Relaxed structures: amorphous Hf82Al10Mg8 oxynitride with 5% N

A learned potential made each cell by melting and quenching, and DFT then relaxed it at 0 K.

A cell of the glass, with its volume free (Al3Hf29Mg3N3O61), relaxed in r2SCAN+rVV10:
99
Lattice="10.6797 0 0 0 10.6797 0 0 0 10.6797" pbc="T T T"
O 9.124 5.893 0.198
Hf 2.273 7.178 0.2
O 5.625 8.822 0.162
O 6.602 4.819 0.266
O 5.345 2.51 0.443
Hf 5.903 6.73 0.44
O 8.251 2.453 0.735
O 1.459 9.1 0.681
O 3.994 6.556 1.011
O 3.449 0.264 1.065
Hf 3.496 2.401 1.078
Al 1.649 0.139 1.342
Hf 8.257 0.563 1.669
O 2.748 4.22 1.803
O 10.423 4.522 1.757
O 7.328 7.043 1.841
Hf 4.732 9.616 1.833
O 1.672 1.855 1.925
Hf 6.358 3.442 1.855
Al 8.946 5.581 1.938
O 1.643 6.906 2.123
N 9.371 9.583 2.366
O 6.773 9.985 2.354
Hf 1.015 3.543 2.828
O 5.426 5.187 2.768
Hf 0.452 8.467 2.767
O 7.952 4.397 2.945
Hf 3.328 5.886 2.923
O 7.096 1.788 2.987
O 4.509 2.561 2.952
O 1.367 10.22 3.014
O 9.625 6.888 3.079
N 4.059 8.135 3.093
Hf 7.889 8.364 3.145
O 10.083 2.203 3.376
O 4.787 10.661 3.581
O 1.627 5.086 4.039
Al 6.523 0.31 4.181
Mg 0.641 0.913 4.193
Hf 8.5 2.838 4.383
Hf 3.788 1.587 4.589
O 1.91 2.511 4.57
Hf 6.024 5.455 4.706
O 7.731 6.833 4.707
O 3.999 5.197 4.82
O 0.463 8.144 4.812
O 6.65 9.207 4.791
O 8.115 0.739 4.852
Hf 4.356 8.974 4.871
O 9.505 4.507 5.178
Hf 9.915 6.488 5.173
O 2.89 10.521 5.325
O 6.69 3.653 5.384
O 5.261 7.273 5.546
O 5.558 1.005 5.579
O 10.655 0.004 5.781
Hf 2.403 4.261 5.785
O 3.961 2.859 6.172
O 2.995 8.069 6.287
O 9.17 2.38 6.352
O 0.709 5.593 6.371
Hf 1.458 9.456 6.378
Hf 7.115 7.794 6.497
Hf 8.897 0.38 6.683
Hf 5.938 2.502 6.879
O 8.915 6.815 6.941
O 6.24 5.872 7.037
O 1.16 3.115 7.235
Hf 10.005 4.015 7.189
O 3.034 5.39 7.44
O 8.027 9.371 7.365
Hf 4.361 7.077 7.59
O 0.391 8.302 7.677
O 5.606 8.681 7.773
O 7.202 1.247 7.918
Hf 1.365 6.504 8.14
O 1.627 10.571 8.139
O 8.085 3.771 8.313
O 5.256 3.527 8.436
O 9.823 0.646 8.539
O 10.36 5.415 8.625
Hf 1.159 1.779 8.878
Hf 6.574 4.986 8.87
O 2.892 7.736 8.942
Mg 3.518 4.359 9.144
Hf 9.185 6.992 9.238
O 4.795 5.97 9.331
N 7.153 7.137 9.347
Hf 7.025 9.248 9.298
O 10.283 2.987 9.391
Hf 8.451 1.977 9.465
Hf 0.342 9.527 9.511
O 9.086 8.962 9.721
O 2.678 2.648 9.838
O 1.9 5.403 9.93
O 0.449 7.45 9.921
O 7.644 0.209 10.461
Mg 0.015 4.653 10.476
O 0.674 0.61 10.569

A cell of the glass, with its volume free (Al4Hf29Mg3N4O61), relaxed in r2SCAN+rVV10:
101
Lattice="10.8516 0 0 0 10.8516 0 0 0 10.8516" pbc="T T T"
O 1.707 0.265 0.086
O 8.304 5.195 0.402
O 10.74 6.965 0.367
Hf 2.364 2.118 0.485
Hf 9.65 3.153 0.473
O 2.111 8.535 0.457
O 10.154 9.571 0.522
Hf 6.446 8.558 0.777
Hf 5.917 1.128 0.968
O 7.278 10.451 0.987
Hf 3.79 5.527 1.28
O 4.955 7.281 1.267
O 7.963 2.221 1.366
O 4.696 9.815 1.472
Hf 9.205 0.257 1.554
O 2.925 3.709 1.606
Hf 0.333 8.437 1.757
O 10.622 1.775 1.879
N 7.974 7.71 1.942
O 10.107 4.321 2.186
O 2.54 6.737 2.319
O 2.713 1.404 2.541
Hf 8.766 5.855 2.531
O 5.532 2.164 2.591
Hf 3.748 8.302 2.627
O 4.687 4.825 2.932
O 10.06 9.712 3.007
O 7.308 4.621 3.122
O 1.741 9.16 3.164
O 10.388 7.238 3.339
O 8.304 0.694 3.353
Hf 7.494 2.568 3.369
Hf 0.123 2.882 3.539
Hf 3.637 3.13 3.539
Hf 8.522 8.557 3.741
O 4.992 7.308 3.907
Hf 2.459 0.131 4.036
O 1.82 3.655 4.139
O 4.037 9.62 4.209
Hf 5.892 5.495 4.435
O 9.257 3.023 4.533
O 7.972 6.709 4.488
O 0.615 1.121 4.552
O 6.977 9.514 4.562
Hf 0.624 8.483 4.859
O 6.556 1.873 5.019
Mg 7.679 0.356 5.143
O 3.558 1.376 5.182
O 4.67 3.998 5.222
Hf 5.484 8.572 5.434
O 9.683 8.748 5.671
N 1.693 9.975 5.944
O 7.137 4.567 5.962
O 5.86 6.703 6.139
O 1.456 7.231 6.111
Mg 8.909 3.583 6.384
O 9.654 5.427 6.401
O 8.985 0.282 6.489
Hf 0.186 0.642 6.495
Hf 5.851 2.981 6.528
Hf 7.861 6.475 6.703
O 4.381 9.45 6.833
Hf 3.374 0.424 6.985
O 7.231 8.551 7.109
Al 9.036 9.415 7.385
O 1.763 1.543 7.491
O 10.287 2.4 7.507
O 7.555 2.487 7.456
Hf 0.232 6.214 7.511
Hf 2.636 8.367 7.471
O 4.862 1.508 7.736
O 1.843 4.91 7.701
O 3.821 6.935 8.035
O 9.432 7.595 8.032
O 10.496 10.319 8.141
O 5.367 4.019 8.289
Hf 8.742 1.365 8.571
Hf 1.17 3.241 8.558
O 7.674 5.684 8.582
O 2.761 10.037 8.648
O 7.88 10.374 8.674
O 1.211 7.673 8.757
Al 6.716 9.073 8.773
Hf 3.717 5.133 8.886
O 10.476 5.308 9.171
Al 4.628 2.259 9.346
N 3.016 3.14 9.431
O 8.632 3.22 9.61
Hf 6.875 4.286 9.792
O 5.329 9.324 9.807
Hf 9.081 6.636 9.941
O 7.482 7.963 9.977
Mg 0.183 10.529 9.963
O 6.225 2.363 10.177
O 9.598 1.074 10.447
O 2.582 5.82 10.437
Al 1.472 7.123 10.393
O 0.636 2.993 10.479
O 5.119 5.083 10.545
Hf 3.462 10.051 10.566
N 4.152 1.113 10.754

A cell of the glass, with its volume free (Al3Hf29Mg3N3O61), relaxed in r2SCAN+rVV10:
99
Lattice="10.6399 0 0 0 10.6399 0 0 0 10.6399" pbc="T T T"
O 9.289 1.22 0.21
O 2.517 4.489 0.217
Al 6.03 10.058 0.232
O 1.831 9.673 0.416
O 4.229 10.002 0.421
O 5.251 5.5 0.533
O 7.666 3.253 0.662
O 0.603 6.862 0.73
O 3.092 7.308 0.814
O 6.779 8.365 0.761
Hf 7.108 5.122 1.021
O 1.192 1.784 1.067
O 9.522 9.526 1.331
O 8.799 6.231 1.371
Mg 5.08 7.414 1.354
Hf 2.817 0.572 1.533
Hf 6.351 2.013 1.714
Hf 2.173 5.775 1.699
O 4.171 2.177 1.758
Hf 0.814 8.6 1.794
O 6.231 10.63 1.927
Hf 9.95 0.839 1.999
Hf 8.153 7.993 2.401
O 6.611 6.493 2.545
O 8.128 1.519 2.738
O 1.061 10.452 2.818
O 6.262 3.895 2.864
O 0.692 5.218 3.046
O 3.632 5.232 3.141
O 4.534 8.355 3.098
O 1.922 7.499 3.213
O 10.073 8.101 3.216
O 3.362 0.281 3.537
Hf 4.059 3.231 3.63
Hf 5.336 10.139 3.632
O 10.385 1.705 3.844
O 2.103 2.727 3.793
O 7.141 9.003 3.795
O 5.679 1.703 3.871
O 8.741 3.984 3.907
Hf 0.115 3.684 4.209
Hf 7.119 5.412 4.189
Hf 3.752 7 4.368
Hf 7.496 2.427 4.477
Hf 0.332 6.832 4.482
O 8.402 6.874 4.493
Hf 1.513 0.9 4.641
O 5.643 6.594 5.105
O 2.216 6.254 5.536
O 4.07 3.346 5.614
O 10.427 5.221 5.579
O 5.787 10.074 5.58
O 6.866 4.075 5.737
Hf 6.974 8.132 5.715
O 3.463 8.468 5.812
O 8.017 1.342 5.948
O 0.584 2.855 6.012
O 0.365 8.023 6.144
O 0.431 0.247 6.252
O 2.829 0.791 6.419
O 8.366 9.374 6.565
Mg 9.737 1.636 6.856
Hf 2.122 7.549 7.148
Hf 4.209 9.947 7.06
N 7.853 6.858 7.249
Hf 3.534 2.54 7.315
Hf 7.077 0.129 7.39
Hf 0.304 4.451 7.365
O 5.866 8.702 7.483
Hf 7.251 4.873 7.577
Hf 9.548 8.069 7.586
N 5.2 1.094 7.731
O 9.109 3.778 7.655
Hf 1.284 0.171 8.116
O 2.06 3.8 8.093
O 0.058 6.372 8.223
O 5.614 5.8 8.268
O 8.499 1.018 8.42
N 2.747 9.23 8.357
O 2.698 6.391 8.547
O 0.164 1.953 8.665
O 10.472 9.602 8.665
O 6.991 3.199 8.751
O 4.411 3.459 8.983
Al 5.631 2.203 9.126
Hf 6.693 7.612 9.093
O 2.606 1.412 9.179
O 7.025 9.77 9.363
Hf 8.816 2.685 9.548
Hf 4.094 5.458 9.53
O 8.863 7.904 9.56
O 7.778 5.579 9.738
O 4.789 7.731 9.796
Hf 1.51 2.898 9.978
O 10.374 4.152 9.982
Mg 9.014 10.034 9.966
Hf 9.776 6.171 10.186
Al 3.261 8.723 10.184
O 6.063 1.264 10.499

A cell of the glass, with its volume free (Al3Hf29Mg3N3O61), relaxed in r2SCAN+rVV10:
99
Lattice="10.5413 0 0 0 10.5413 0 0 0 10.5413" pbc="T T T"
N 2.554 0.61 0.224
Mg 6.864 0.104 0.289
Hf 4.414 8.118 0.251
Hf 6.88 5.65 0.392
Hf 1.14 9.546 0.425
O 10.135 2.819 0.532
O 2.317 3.537 0.577
O 7.779 3.84 0.83
O 5.263 4.53 0.846
O 3.402 6.401 0.906
O 0.853 6.249 1.07
Hf 9.6 7.217 1.072
O 5.468 9.613 1.275
O 10.37 0.29 1.528
O 7.741 1.271 1.589
O 5.877 7.002 1.611
N 2.871 8.887 1.562
Al 9.408 1.776 1.721
Hf 6.268 2.843 1.755
O 8.144 8.621 1.785
Hf 3.764 0.162 1.969
O 0.376 8.471 2.09
Al 2.894 3.278 2.217
Al 4.639 5.678 2.238
O 8.522 5.912 2.182
O 4.297 2.203 2.256
Hf 2.236 7.228 2.561
O 2.985 4.955 2.832
Hf 6.393 8.412 3.066
Hf 9.444 9.731 3.088
O 5.716 4.513 3.155
O 9.682 1.784 3.54
O 1.721 2.86 3.478
O 4.272 7.013 3.491
O 2.545 0.345 3.556
O 5.013 10.037 3.739
O 0.723 6.323 3.769
O 7.028 2.361 3.921
O 7.61 9.986 3.945
Hf 8.854 6.046 4.137
O 9.414 7.974 4.148
O 7.06 7.043 4.284
O 2.39 8.386 4.491
Hf 1.035 1.301 4.637
Hf 1.795 4.7 4.58
O 0.242 9.986 4.602
O 10.258 4.28 4.938
Hf 6.404 0.635 5.011
Hf 5.782 3.831 4.953
Hf 8.844 2.762 5.144
O 7.793 4.509 5.111
Hf 3.489 9.897 5.161
O 4.885 1.979 5.341
O 3.797 4.334 5.323
Hf 0.551 7.919 5.29
Mg 4.331 6.419 5.41
O 2.502 0.961 5.948
N 1.862 6.238 6.126
O 5.668 9.646 6.142
O 10.107 1.569 6.248
O 1.63 3.483 6.337
O 5.895 5.351 6.34
O 9.625 6.503 6.343
O 7.5 1.665 6.466
Hf 3.446 2.611 6.755
Mg 7.802 5.546 6.877
O 3.031 9.371 7.097
Hf 0.425 4.913 7.177
O 4.509 7.28 7.209
O 0.604 8.514 7.214
O 8.619 9.357 7.349
O 9.108 4.255 7.579
Hf 2.444 7.464 7.736
O 4.78 1.066 7.826
Hf 6.428 8.931 7.829
Hf 9.126 0.686 7.877
O 7.497 7.211 7.896
O 4.788 3.547 7.956
Hf 5.173 5.558 8.224
Hf 9.538 7.709 8.207
O 2.444 1.895 8.411
Hf 3.338 0.004 8.711
Hf 6.244 2.217 8.678
O 0.732 6.397 8.668
O 3.221 5.731 8.792
O 7.179 0.057 8.858
O 8.322 2.193 9.001
O 6.879 4.483 9.034
O 0.645 3.961 9.106
O 0.109 0.539 9.196
O 4.956 9.34 9.229
O 2.484 8.603 9.551
Hf 9.034 3.926 9.656
O 5.689 6.837 9.709
Hf 1.269 2.061 10
O 8.828 6.07 10.039
O 10.038 8.498 10.04
Hf 1.91 5.317 10.238
O 5.77 1.835 10.524

A cell of the glass, with its volume free (Al5Hf29Mg2N3O63), relaxed in r2SCAN+rVV10:
102
Lattice="10.6901 0 0 0 10.6901 0 0 0 10.6901" pbc="T T T"
O 5.953 3.279 0.101
O 0.575 3.379 0.139
Mg 7.638 9.783 0.339
O 10.35 5.805 0.438
O 7.495 6.688 0.498
O 0.389 9.533 0.603
O 9.725 1.119 0.801
Hf 1.601 5.012 0.925
O 2.067 0.966 0.993
Hf 3.643 7.369 0.95
O 4.735 5.317 1.072
Al 3.172 10.291 1.089
Hf 6.061 1.76 1.423
O 4.811 0.123 1.525
Hf 9.487 3.116 1.529
O 5.367 7.666 1.995
Hf 0.372 0.301 2.072
Al 9.642 5.948 2.115
Hf 6.591 5.983 2.107
O 8.295 4.817 2.25
O 9.812 7.67 2.17
O 7.374 9.424 2.184
O 7.807 2.225 2.261
O 2.326 6.524 2.319
O 3.155 8.962 2.281
O 2.532 3.942 2.356
Al 4.183 4.37 2.489
O 0.115 4.634 2.541
O 4.776 2.746 2.634
Hf 5.489 9.406 2.985
O 10.501 2.092 3.101
Al 8.62 8.549 3.152
O 9.29 10.449 3.402
O 7.523 7.058 3.518
O 0.925 9.653 3.543
O 6.178 0.804 3.586
O 5.066 5.352 3.618
Hf 1.241 3.446 3.895
Hf 1.883 7.852 3.871
O 2.266 1.769 3.951
Hf 8.055 1.295 4.051
Hf 4.177 1.482 4.164
O 4.102 10.166 4.353
O 0.581 6.62 4.795
O 6.315 8.995 4.83
O 9.107 8.329 4.949
O 3.509 7.488 4.961
O 2.747 4.474 5.15
Hf 10.344 9.982 5.179
O 8.532 2.771 5.252
Hf 4.444 5.711 5.556
Hf 7.254 7.232 5.566
O 4.831 2.492 5.669
O 0.406 3.49 5.744
O 6.445 5.237 5.801
O 8.567 0.344 5.892
O 1.283 8.791 5.872
Hf 4.647 9.229 6.08
O 0.471 0.768 6.325
O 8.787 6.025 6.415
Hf 10.462 7.21 6.54
O 5.371 7.329 6.465
O 3.277 0.222 6.647
Hf 9.766 2.25 6.737
Hf 1.897 4.172 6.985
Al 7.548 4.868 7.086
O 9.965 9.26 7.15
Hf 4.577 1.665 7.434
O 7.578 8.147 7.405
Hf 1.618 10.072 7.483
N 5.855 10.551 7.463
O 3.669 5.313 7.581
O 1.129 5.969 7.556
Hf 8.069 10.053 7.62
O 8.575 3.66 7.827
O 2.855 2.654 7.883
O 3.572 8.809 7.906
O 5.763 3.124 8.28
O 0.437 3.261 8.285
O 8.844 1.116 8.469
O 6.749 5.52 8.596
Hf 2.741 7.011 8.581
O 1.098 8.37 8.636
O 9.512 6.611 8.938
O 1.084 0.591 9.002
Hf 4.855 9.882 9.227
Hf 7.413 2.476 9.345
Hf 7.549 7.241 9.298
Hf 9.955 4.545 9.383
O 3.938 1.005 9.501
Hf 4.913 4.688 9.616
O 4.456 6.702 9.701
O 8.934 9.16 9.663
Hf 2.081 2.166 9.77
Mg 10.107 0.121 9.874
O 6.365 8.834 9.87
O 3.021 4.025 10.178
Hf 0.068 7.8 10.34
O 6.866 0.813 10.441
N 8.621 3.594 10.426
N 1.924 6.712 10.431
O 3.44 9.119 10.495

A cell of the glass, with its volume free (Al3Hf29Mg3N3O61), relaxed in r2SCAN+rVV10:
99
Lattice="10.6329 0 0 0 10.6329 0 0 0 10.6329" pbc="T T T"
Hf 0.322 1.354 0.213
Hf 1.913 5.895 0.191
O 3.26 7.402 0.2
Hf 8.869 9.767 0.39
O 5.992 4.892 0.601
O 6.919 10.417 0.641
O 3.394 4.504 0.678
Hf 2.187 9.12 0.748
O 8.553 5.877 0.754
O 3.956 0.17 0.881
O 1.061 7.526 1.267
Al 5.834 1.213 1.428
Hf 7.847 4.047 1.429
Mg 5.719 9.091 1.474
O 0.655 5.03 1.564
O 9.816 0.448 1.723
O 7.354 2.079 1.763
O 1.466 2.014 1.933
Hf 9.993 6.728 1.998
O 8.942 8.459 1.986
O 4.615 2.419 2.238
Hf 4.643 4.398 2.271
O 9.488 3.278 2.429
O 2.055 9.859 2.582
Hf 3.138 0.996 2.688
O 5.279 0.108 2.896
O 6.248 7.861 2.927
Hf 0.897 3.699 2.959
Hf 8.788 1.397 3.1
O 6.596 4.337 3.067
O 4.252 5.916 3.542
O 8.632 6.343 3.489
O 2.828 3.895 3.554
O 7.819 10.308 3.566
O 0.479 6.63 3.79
Hf 8.014 8.333 3.976
Mg 1.311 8.459 4.127
Al 6.299 0.292 4.331
O 7.19 1.89 4.432
Hf 4.959 7.566 4.46
O 3.331 8.62 4.496
O 2.98 1.072 4.604
Al 6.866 3.571 4.626
O 9.96 8.922 4.614
O 10.601 4.051 4.704
O 9.902 1.382 4.848
Hf 9.746 5.892 5.112
O 6.22 9.131 5.105
Hf 3.579 4.782 5.258
N 5.446 3.831 5.692
O 8.163 4.341 5.681
O 5.308 0.655 5.837
O 7.977 7.028 5.841
Hf 3.334 10.198 5.818
O 2.369 6.1 5.988
O 5.153 6.351 6.039
Hf 10.115 10.326 6.031
O 1.437 9.695 6.098
Hf 9.749 2.891 6.325
O 2.978 3.297 6.537
O 8.229 9.744 6.623
O 10.37 6.885 6.771
Hf 4.778 2.371 6.95
Hf 6.634 5.346 6.967
Hf 6.255 9.713 7.119
O 0.39 1.339 7.222
O 4.396 8.899 7.186
N 0.295 4.135 7.431
O 3.143 0.722 7.527
O 8.29 2.182 7.481
Hf 1.34 6.059 7.671
Hf 8.814 7.91 7.685
O 10.266 9.334 7.873
Hf 1.651 2.635 8.115
O 6.762 8.083 8.115
O 6.071 3.558 8.195
O 2.074 7.909 8.297
O 5.824 0.7 8.354
O 8.179 5.863 8.357
Hf 1.484 9.877 8.446
O 3.692 2.788 8.844
O 5.549 5.974 8.758
O 3.076 5.565 8.947
Hf 4.115 7.66 8.947
Hf 7.453 1.947 9.245
Mg 9.77 4.505 9.251
O 0.414 5.994 9.55
O 3.347 9.55 9.527
Hf 4.068 0.858 9.594
O 1.987 1.125 9.621
Hf 4.72 4.322 9.683
O 8.628 8.152 9.797
O 9.064 0.911 9.91
O 0.512 3.098 9.852
Hf 7.145 6.718 10.016
O 8.215 3.557 10.124
O 5.569 2.112 10.446
N 0.566 9.875 10.396
O 5.669 7.955 10.478
